Relaxed structures: P3121 GeO2(10-10) on P41212 SiO2(101)

3 cells of GeO2(10-10) on 2 of SiO2(101), with [1-210] along [010]; the film is strained by +0.5% and −0.2% in the plane and +0.3% along its normal. The learned potential PET-MAD placed the film on the substrate, for up to three pairs of terminations. DFT then relaxed up to 6 Å on each side of the interface, with the rest of the substrate held and the rest of the film rigid, and the same atoms of each slab alone.

The interface (45 Ge, 170 O and 40 Si atoms), relaxed in r2SCAN+rVV10:
255
Lattice="4.9536 0 0 0 16.9154 0 0 0 53.76" pbc="T T F"
O 3.907 5.023 6.592
O 3.907 13.48 6.592
O 3.921 7.579 7.745
O 3.921 16.037 7.745
Si 4.208 5.911 7.807
Si 4.208 14.369 7.807
O 0.823 5.942 8.347
O 0.823 14.4 8.347
O 2.117 0.856 8.558
O 4.556 1.629 8.557
O 2.117 9.314 8.558
O 4.556 10.087 8.557
Si 1.109 2.041 8.665
Si 1.109 10.499 8.665
Si 3.637 0.254 8.793
Si 3.637 8.712 8.793
O 1.571 3.469 9.01
O 1.571 11.927 9.01
O 3.326 5.465 9.169
O 3.326 13.923 9.169
Si 1.78 5.123 9.301
Si 1.78 13.581 9.301
O 3.789 8.297 10.335
O 3.789 16.755 10.335
O 1.321 5.317 10.827
O 1.321 13.775 10.827
Si 3.987 0.318 11.873
O 3.653 1.9 11.875
Si 3.987 8.776 11.873
O 3.653 10.358 11.875
O 0.569 0.077 12.305
Si 0.964 4.868 12.315
O 0.569 8.535 12.305
Si 0.964 13.326 12.315
O 4.385 4.381 12.409
O 4.385 12.838 12.409
O 1.908 3.646 12.782
O 1.908 12.104 12.782
Si 3.441 3.158 12.875
O 3.046 7.95 12.885
Si 3.441 11.616 12.875
O 3.046 16.408 12.885
O 1.174 6.131 13.295
Si 1.513 7.708 13.319
O 1.174 14.589 13.295
Si 1.513 16.166 13.319
O 3.779 2.687 14.38
O 3.779 11.144 14.38
O 1.302 8.242 14.825
O 1.302 16.699 14.825
Si 3.989 3.22 15.886
O 3.651 4.797 15.911
Si 3.989 11.678 15.886
O 3.651 13.255 15.911
O 0.569 2.978 16.32
Si 0.964 7.77 16.331
O 0.569 11.436 16.32
Si 0.964 16.227 16.331
O 4.385 7.282 16.424
O 4.385 15.74 16.424
O 1.908 6.547 16.797
O 1.908 15.005 16.797
O 3.046 2.393 16.901
Si 3.441 6.06 16.89
O 3.046 10.851 16.901
Si 3.441 14.517 16.89
O 1.174 0.575 17.31
Si 1.513 2.152 17.334
O 1.174 9.033 17.31
Si 1.513 10.61 17.334
O 3.779 5.588 18.395
O 3.779 14.046 18.395
O 1.302 2.685 18.841
O 1.302 11.143 18.841
Si 3.989 6.121 19.901
O 3.651 7.698 19.926
Si 3.989 14.579 19.901
O 3.651 16.156 19.926
Si 0.964 2.213 20.346
O 0.569 5.88 20.335
Si 0.964 10.671 20.346
O 0.569 14.337 20.335
O 4.385 1.726 20.439
O 4.385 10.183 20.439
O 1.908 0.991 20.812
O 1.908 9.449 20.812
Si 3.441 0.503 20.905
O 3.046 5.295 20.916
Si 3.441 8.961 20.905
O 3.046 13.752 20.916
O 1.177 3.469 21.327
Si 1.514 5.045 21.328
O 1.164 11.935 21.323
Si 1.515 13.507 21.379
O 3.823 8.418 22.373
O 3.719 0.175 22.453
O 1.276 5.577 22.82
O 1.381 13.949 22.937
O 3.49 10.551 23.772
Si 3.927 8.99 23.875
Si 3.978 0.525 24.005
O 0.595 0.249 24.23
O 4.271 4.571 24.305
Si 0.857 5.047 24.275
O 0.489 8.831 24.419
O 3.646 2.037 24.464
Si 1.081 13.527 24.48
O 4.602 12.81 24.558
O 1.792 3.835 24.784
O 2.964 8.124 24.83
Si 3.547 11.668 24.947
O 3.055 16.447 24.885
Si 3.344 3.491 25.082
O 2.135 12.451 25.103
O 1.046 6.327 25.225
Si 1.451 7.888 25.311
Si 1.503 16.42 25.338
O 1.046 14.862 25.398
O 3.902 10.742 26.242
O 1.355 0.349 26.714
O 3.639 3.59 26.687
O 1.332 8.149 26.907
O 4.17 6.364 27.59
O 2.687 14.366 27.636
O 0.141 12.565 27.753
O 3.858 0.107 27.902
Ge 3.385 4.831 27.909
O 1.691 5.257 27.912
Ge 0.879 6.809 27.947
Ge 4.143 11.09 27.938
Ge 0.539 0.612 28.241
Ge 1.734 13.027 28.3
O 2.554 11.523 28.498
Ge 2.934 15.767 28.706
O 0.704 2.228 28.912
O 4.585 9.778 28.973
O 1.431 16.442 29.287
O 3.81 4.282 29.509
O 1.088 7.491 29.529
O 1.421 13.73 29.842
O 3.876 15.456 30.132
Ge 4.746 2.991 30.226
Ge 4.928 8.609 30.249
Ge 4.907 14.153 30.631
O 3.677 1.705 30.755
O 3.604 7.571 30.756
O 3.872 12.767 30.821
O 0.702 3.691 31.564
O 0.762 9.342 31.618
O 0.739 14.739 32.043
O 1.394 0.745 32.074
O 1.411 6.396 32.13
O 1.403 12.024 32.106
Ge 3.054 1.242 32.314
Ge 3.072 6.913 32.285
Ge 3.047 12.512 32.342
Ge 0.568 5.005 32.773
Ge 0.568 10.644 32.773
Ge 0.568 16.282 32.773
O 3.869 5.504 33.011
O 3.869 11.142 33.011
O 3.869 16.781 33.011
O 3.24 2.627 33.368
O 3.24 8.265 33.368
O 3.24 13.904 33.368
O 1.192 4.503 34.322
O 1.192 10.142 34.322
O 1.192 15.78 34.322
Ge 2.206 3.123 34.682
Ge 2.206 8.761 34.682
Ge 2.206 14.399 34.682
O 1.196 1.738 35.04
O 1.196 7.377 35.04
O 1.196 13.015 35.04
O 3.238 3.622 35.995
O 3.238 9.261 35.995
O 3.238 14.899 35.995
O 3.868 0.746 36.355
O 3.868 6.385 36.355
O 3.868 12.023 36.355
Ge 0.57 1.244 36.591
Ge 0.57 6.882 36.591
Ge 0.57 12.521 36.591
Ge 3.045 5.005 37.052
Ge 3.045 10.644 37.052
Ge 3.045 16.282 37.052
O 1.392 5.504 37.29
O 1.392 11.142 37.29
O 1.392 16.781 37.29
O 0.763 2.627 37.647
O 0.763 8.265 37.647
O 0.763 13.904 37.647
O 3.669 4.503 38.6
O 3.669 10.142 38.6
O 3.669 15.78 38.6
Ge 4.683 3.123 38.961
Ge 4.683 8.761 38.961
Ge 4.683 14.399 38.961
O 3.672 1.738 39.319
O 3.672 7.377 39.319
O 3.672 13.015 39.319
O 0.761 3.622 40.274
O 0.761 9.261 40.274
O 0.761 14.899 40.274
O 1.391 0.746 40.634
O 1.391 6.385 40.634
O 1.391 12.023 40.634
Ge 3.046 1.244 40.87
Ge 3.046 6.882 40.87
Ge 3.046 12.521 40.87
Ge 0.568 5.005 41.331
Ge 0.568 10.644 41.331
Ge 0.568 16.282 41.331
O 3.869 5.504 41.569
O 3.869 11.142 41.569
O 3.869 16.781 41.569
O 3.24 2.627 41.926
O 3.24 8.265 41.926
O 3.24 13.904 41.926
O 1.188 4.474 42.874
O 1.188 10.113 42.874
O 1.188 15.751 42.874
Ge 2.134 3.044 43.213
Ge 2.134 8.682 43.213
Ge 2.134 14.321 43.213
O 1.096 1.632 43.362
O 1.096 7.271 43.362
O 1.096 12.909 43.362
O 3.727 0.549 44.711
O 2.944 3.435 44.677
O 3.727 6.187 44.711
O 2.944 9.074 44.677
O 3.727 11.825 44.711
O 2.944 14.712 44.677
Ge 0.403 1.158 44.87
Ge 0.403 6.797 44.87
Ge 0.403 12.435 44.87
O 1.216 5.547 45.777
O 1.216 11.185 45.777
O 1.216 16.824 45.777
O 0.341 2.601 45.888
O 0.341 8.24 45.888
O 0.341 13.878 45.888
Ge 2.862 0.209 46.229
Ge 3.643 3.043 46.232
Ge 2.862 5.847 46.229
Ge 3.643 8.681 46.232
Ge 2.862 11.486 46.229
Ge 3.643 14.32 46.232
O 2.936 1.709 47.129
O 3.499 4.509 47.145
O 2.936 7.348 47.129
O 3.499 10.148 47.145
O 2.936 12.986 47.129
O 3.499 15.786 47.145

The strained slab of P3121 GeO2(10-10) alone (45 Ge and 90 O atoms), relaxed in r2SCAN+rVV10:
135
Lattice="4.9536 0 0 0 16.9154 0 0 0 33.6" pbc="T T F"
O 0.728 12.115 6.917
O 2.178 14.879 7.188
Ge 1.782 13.238 7.753
O 3.442 0.465 7.966
O 3.344 6.348 8.018
O 3.371 12.626 8.021
Ge 4.606 11.416 8.201
O 3.35 3.446 8.522
Ge 2.444 16.03 8.486
O 3.853 9.854 8.644
Ge 2.545 4.958 8.757
O 0.694 2.356 8.935
O 0.802 5.105 8.987
O 0.815 7.84 9.039
Ge 4.692 0.915 9.119
O 0.91 13.692 9.197
O 0.898 16.514 9.167
Ge 4.517 6.644 9.337
O 0.993 10.972 9.319
Ge 0.296 9.385 9.738
Ge 4.732 3.626 9.803
O 3.421 15.489 9.861
O 3.627 5.145 10.254
Ge 4.651 14.293 10.262
O 3.826 1.631 10.569
O 3.703 7.624 10.611
O 3.748 12.852 10.646
O 0.643 3.702 11.383
O 0.675 9.314 11.458
O 0.668 14.877 11.579
O 1.418 0.744 11.9
O 1.415 6.384 11.884
O 1.365 12.084 12.011
Ge 3.078 1.237 12.125
Ge 3.085 6.901 12.102
Ge 3.032 12.501 12.181
Ge 0.575 5.002 12.589
Ge 0.575 10.641 12.589
Ge 0.575 16.279 12.589
O 3.875 5.501 12.827
O 3.875 11.139 12.827
O 3.875 16.778 12.827
O 3.247 2.624 13.184
O 3.247 8.262 13.184
O 3.247 13.901 13.184
O 1.199 4.501 14.137
O 1.199 10.139 14.137
O 1.199 15.777 14.137
Ge 2.213 3.12 14.498
Ge 2.213 8.758 14.498
Ge 2.213 14.397 14.498
O 1.202 1.736 14.856
O 1.202 7.374 14.856
O 1.202 13.012 14.856
O 3.244 3.619 15.811
O 3.244 9.258 15.811
O 3.244 14.896 15.811
O 3.875 0.743 16.171
O 3.875 6.382 16.171
O 3.875 12.02 16.171
Ge 0.576 1.241 16.407
Ge 0.576 6.879 16.407
Ge 0.576 12.518 16.407
Ge 3.052 5.002 16.867
Ge 3.052 10.641 16.867
Ge 3.052 16.279 16.867
O 1.398 5.501 17.106
O 1.398 11.139 17.106
O 1.398 16.778 17.106
O 0.77 2.624 17.463
O 0.77 8.262 17.463
O 0.77 13.901 17.463
O 3.675 4.501 18.416
O 3.675 10.139 18.416
O 3.675 15.777 18.416
Ge 4.69 3.12 18.777
Ge 4.69 8.758 18.777
Ge 4.69 14.397 18.777
O 3.679 1.736 19.135
O 3.679 7.374 19.135
O 3.679 13.012 19.135
O 0.767 3.619 20.09
O 0.767 9.258 20.09
O 0.767 14.896 20.09
O 1.398 0.743 20.45
O 1.398 6.382 20.45
O 1.398 12.02 20.45
Ge 3.053 1.241 20.686
Ge 3.053 6.879 20.686
Ge 3.053 12.518 20.686
Ge 0.575 5.002 21.146
Ge 0.575 10.641 21.146
Ge 0.575 16.279 21.146
O 3.875 5.501 21.385
O 3.875 11.139 21.385
O 3.875 16.778 21.385
O 3.247 2.624 21.742
O 3.247 8.262 21.742
O 3.247 13.901 21.742
O 1.195 4.471 22.69
O 1.195 10.11 22.69
O 1.195 15.748 22.69
Ge 2.14 3.041 23.029
Ge 2.14 8.679 23.029
Ge 2.14 14.318 23.029
O 1.103 1.629 23.178
O 1.103 7.268 23.178
O 1.103 12.906 23.178
O 3.734 0.546 24.527
O 2.951 3.432 24.493
O 3.734 6.184 24.527
O 2.951 9.071 24.493
O 3.734 11.823 24.527
O 2.951 14.709 24.493
Ge 0.41 1.155 24.685
Ge 0.41 6.794 24.685
Ge 0.41 12.432 24.685
O 1.223 5.544 25.593
O 1.223 11.182 25.593
O 1.223 16.821 25.593
O 0.348 2.598 25.704
O 0.348 8.237 25.704
O 0.348 13.875 25.704
Ge 2.869 0.206 26.044
Ge 3.65 3.04 26.048
Ge 2.869 5.844 26.044
Ge 3.65 8.678 26.048
Ge 2.869 11.483 26.044
Ge 3.65 14.317 26.048
O 2.942 1.706 26.945
O 2.942 7.345 26.945
O 2.942 12.983 26.945
O 3.506 4.506 26.961
O 3.506 10.145 26.961
O 3.506 15.783 26.961
